Relaxed surfaces of TbVO4 (I41/a)

Miller indices refer to the conventional cell with roughly a = 5.1 Å, c = 11.3 Å. A slab's termination, or an adsorbate's site, needn't be the most stable one. Unless it was free, the lattice is the bulk crystal's, which may come from another functional.

A (001) slab with H2O added as an adsorbate (2 H, 17 O, 4 Tb and 4 V atoms), relaxed in r2SCAN with the first 8 atoms held:
27
Lattice="5.0375 0 0 0 5.0375 0 0 0 25.6216" pbc="T T F"
O 0.844 0.103 6.46
O 4.188 2.418 6.46
V 5.035 1.261 7.353
Tb 2.516 3.78 7.43
O 3.748 0.442 8.238
O 1.286 2.079 8.237
O 3.755 3.018 9.265
O 1.279 4.54 9.265
Tb 2.517 1.261 10.138
V 5.035 3.779 10.145
O 4.313 0.006 11.053
O 0.724 2.518 11.052
O 1.794 0.008 12.077
O 3.246 2.522 12.057
Tb 5.034 1.262 12.977
V 2.52 3.777 12.977
O 1.24 3.026 13.864
O 3.776 4.558 13.872
O 3.79 2.092 14.814
O 1.201 0.475 14.934
V 2.521 1.299 15.733
Tb 5.01 3.765 15.725
O 3.386 0.202 16.675
O 1.756 2.493 16.67
O 4.235 2.917 17.849
H 3.261 2.963 17.79
H 4.43 1.983 17.995

A (001) slab with NH3 added as an adsorbate (3 H, 1 N, 16 O, 4 Tb and 4 V atoms), relaxed in r2SCAN with the first 8 atoms held:
28
Lattice="5.0375 0 0 0 5.0375 0 0 0 25.6216" pbc="T T F"
O 0.844 0.103 6.46
O 4.188 2.418 6.46
V 5.035 1.261 7.353
Tb 2.516 3.78 7.43
O 3.748 0.442 8.238
O 1.286 2.079 8.237
O 3.755 3.018 9.265
O 1.279 4.54 9.265
Tb 2.517 1.262 10.138
V 5.035 3.781 10.146
O 4.314 0.008 11.055
O 0.725 2.52 11.052
O 1.795 0.015 12.074
O 3.249 2.53 12.057
Tb 5.037 1.266 12.979
V 2.52 3.784 12.975
O 1.237 3.037 13.857
O 3.767 4.572 13.88
O 3.802 2.098 14.807
O 1.205 0.483 14.95
V 2.53 1.322 15.737
Tb 4.997 3.784 15.715
O 1.792 2.537 16.636
O 3.407 0.255 16.717
H 4.158 1.913 17.899
N 4.405 2.897 18.011
H 3.586 3.387 18.349
H 0.115 2.953 18.689

A (001) slab with NH3 added as an adsorbate (3 H, 1 N, 16 O, 4 Tb and 4 V atoms), relaxed in r2SCAN with the first 8 atoms held:
28
Lattice="5.0375 0 0 0 5.0375 0 0 0 25.6216" pbc="T T F"
O 0.844 0.103 6.46
O 4.188 2.418 6.46
V 5.035 1.261 7.353
Tb 2.516 3.78 7.43
O 3.748 0.442 8.238
O 1.286 2.079 8.237
O 3.755 3.018 9.265
O 1.279 4.54 9.265
Tb 2.516 1.259 10.138
V 0 3.777 10.145
O 0.72 2.514 11.055
O 4.304 5.029 11.062
O 1.777 0.03 12.035
O 3.241 2.466 12.093
V 2.512 3.788 12.931
Tb 0.002 1.253 12.984
O 1.235 3.069 13.816
O 3.813 4.466 13.826
O 1.337 0.569 14.797
O 3.829 1.841 15.395
Tb 0.063 3.853 15.717
V 2.321 1.18 16.059
O 1.647 2.61 16.688
O 3.32 4.709 16.76
H 2.698 3.992 16.993
N 1.006 0.244 17.423
H 0.322 0.917 17.745
H 1.44 4.9 18.254

A (001) slab with NH3 added as an adsorbate (3 H, 1 N, 16 O, 4 Tb and 4 V atoms), relaxed in r2SCAN with the first 8 atoms held:
28
Lattice="5.0375 0 0 0 5.0375 0 0 0 25.6216" pbc="T T F"
O 0.844 0.103 6.46
O 4.188 2.418 6.46
V 5.035 1.261 7.353
Tb 2.516 3.78 7.43
O 3.748 0.442 8.238
O 1.286 2.079 8.237
O 3.755 3.018 9.265
O 1.279 4.54 9.265
Tb 2.518 1.26 10.137
V 5.036 3.779 10.146
O 4.313 0.004 11.055
O 0.725 2.517 11.052
O 1.793 0.009 12.075
O 3.248 2.522 12.056
Tb 5.035 1.259 12.979
V 2.517 3.776 12.973
O 1.238 3.025 13.857
O 3.766 4.561 13.876
O 3.797 2.087 14.812
O 1.201 0.473 14.948
V 2.524 1.309 15.739
Tb 4.996 3.766 15.716
O 1.779 2.518 16.645
O 3.399 0.234 16.713
H 4.224 1.884 17.934
N 4.358 2.891 17.998
H 3.463 3.303 18.233
H 5.033 3.077 18.728

A (001) slab (16 O, 4 Tb and 4 V atoms), relaxed in r2SCAN with the first 8 atoms held:
24
Lattice="5.0375 0 0 0 5.0375 0 0 0 25.6216" pbc="T T F"
O 0.844 0.103 6.46
O 4.188 2.418 6.46
V 5.035 1.261 7.353
Tb 2.516 3.78 7.43
O 3.748 0.442 8.238
O 1.286 2.079 8.237
O 3.755 3.018 9.265
O 1.279 4.54 9.265
Tb 2.517 1.26 10.137
V 5.036 3.78 10.146
O 4.313 0.005 11.053
O 0.721 2.516 11.053
O 1.794 0.005 12.068
O 3.239 2.516 12.068
Tb 5.035 1.261 12.986
V 2.517 3.779 12.976
O 1.238 3.017 13.857
O 3.798 4.54 13.856
O 1.229 0.441 14.883
O 3.806 2.079 14.886
Tb 5.034 3.781 15.693
V 2.516 1.261 15.768
O 3.361 0.102 16.661
O 1.669 2.418 16.661
